Relaxed crystal structures

Na2Fe(SO4)F3 (P21/m), relaxed in r2SCAN+U:
{"group": "P2_1/m", "cell": {"a": 5.665, "b": 7.385, "c": 6.907, "beta": 110.18}, "sites": [["Na", "2a", 0, 0, 0], ["Na", "2e", 0.0632, 0.25, 0.5921], ["Fe", "2d", 0.5, 0, 0.5], ["S", "2e", 0.5362, 0.25, 0.1191], ["O", "2e", 0.2746, 0.25, 0.9772], ["O", "2e", 0.7225, 0.25, 0.0181], ["O", "4f", 0.4204, 0.5858, 0.7442], ["F", "2e", 0.4556, 0.25, 0.5764], ["F", "4f", 0.1471, 0.5064, 0.3496]]}

AgFe(SeO3)2 (Pna21), relaxed in r2SCAN+U:
{"group": "Pna2_1", "cell": {"a": 13.939, "b": 5.279, "c": 7.684}, "sites": [["Ag", "4a", 0.1202, 0.1247, 0], ["Fe", "4a", 0.1263, 0.7949, 0.4857], ["Se", "4a", 0.0276, 0.3071, 0.6689], ["Se", "4a", 0.2218, 0.2763, 0.3058], ["O", "4a", 0.0109, 0.5821, 0.5554], ["O", "4a", 0.037, 0.0953, 0.5004], ["O", "4a", 0.0869, 0.7585, 0.2314], ["O", "4a", 0.164, 0.8396, 0.7403], ["O", "4a", 0.2145, 0.4895, 0.4752], ["O", "4a", 0.2396, 1.0012, 0.4145]]}

Fe3BO6 (Pnma), relaxed in r2SCAN+U:
{"group": "Pbnm", "cell": {"a": 4.474, "b": 10.06, "c": 8.549}, "sites": [["Fe", "8d", 0.9805, 0.6288, 0.4354], ["Fe", "4c", 0.9744, 0.9126, 0.25], ["B", "4c", 0.4106, 0.7173, 0.25], ["O", "4c", 0.7316, 0.7186, 0.25], ["O", "4c", 0.2751, 0.5811, 0.25], ["O", "8d", 0.2658, 0.7852, 0.1119], ["O", "8d", 0.7344, 0.9652, 0.0824]]}

ZnFe2V3O11 (P-1), relaxed in r2SCAN+U:
{"group": "P-1", "cell": {"a": 6.421, "b": 6.813, "c": 10.145, "alpha": 96.71, "beta": 103.4, "gamma": 101.2}, "sites": [["Zn", "2i", 0.198, 0.1742, 0.0104], ["Fe", "2i", 0.2608, 0.5086, 0.2735], ["Fe", "2i", 0.3249, 0.1212, 0.661], ["V", "2i", 0.1745, 0.9931, 0.3009], ["V", "2i", 0.1902, 0.5741, 0.6254], ["V", "2i", 0.2409, 0.6748, 0.9684], ["O", "2i", 0.1079, 0.1206, 0.7647], ["O", "2i", 0.1106, 0.5686, 0.7952], ["O", "2i", 0.1235, 0.8668, 0.0219], ["O", "2i", 0.1263, 0.5151, 0.4351], ["O", "2i", 0.2066, 0.0783, 0.4687], ["O", "2i", 0.2268, 0.4863, 0.0671], ["O", "2i", 0.2384, 0.1992, 0.2305], ["O", "2i", 0.3049, 0.8192, 0.652], ["O", "2i", 0.3571, 0.8306, 0.2925], ["O", "2i", 0.3838, 0.4302, 0.664], ["O", "2i", 0.4989, 0.2167, 0.0111]]}

NaFe(SeO3)2 (Pna21), relaxed in r2SCAN+U:
{"group": "Pna2_1", "cell": {"a": 13.797, "b": 5.232, "c": 7.657}, "sites": [["Na", "4a", 0.1163, 0.0984, 0], ["Fe", "4a", 0.1264, 0.8028, 0.4866], ["Se", "4a", 0.026, 0.3162, 0.6647], ["Se", "4a", 0.2247, 0.2843, 0.3123], ["O", "4a", 0.0071, 0.5942, 0.5547], ["O", "4a", 0.0381, 0.1087, 0.4928], ["O", "4a", 0.089, 0.7624, 0.2283], ["O", "4a", 0.1601, 0.851, 0.7456], ["O", "4a", 0.215, 0.4944, 0.4834], ["O", "4a", 0.2433, 0.0048, 0.4195]]}

FeBO3 (R-3c), relaxed in r2SCANh:
{"group": "R-3c", "cell": {"a": 4.614, "c": 14.465}, "sites": [["Fe", "6b", 0, 0, 0], ["B", "6a", 0, 0, 0.25], ["O", "18e", 0.2978, 0, 0.25]]}
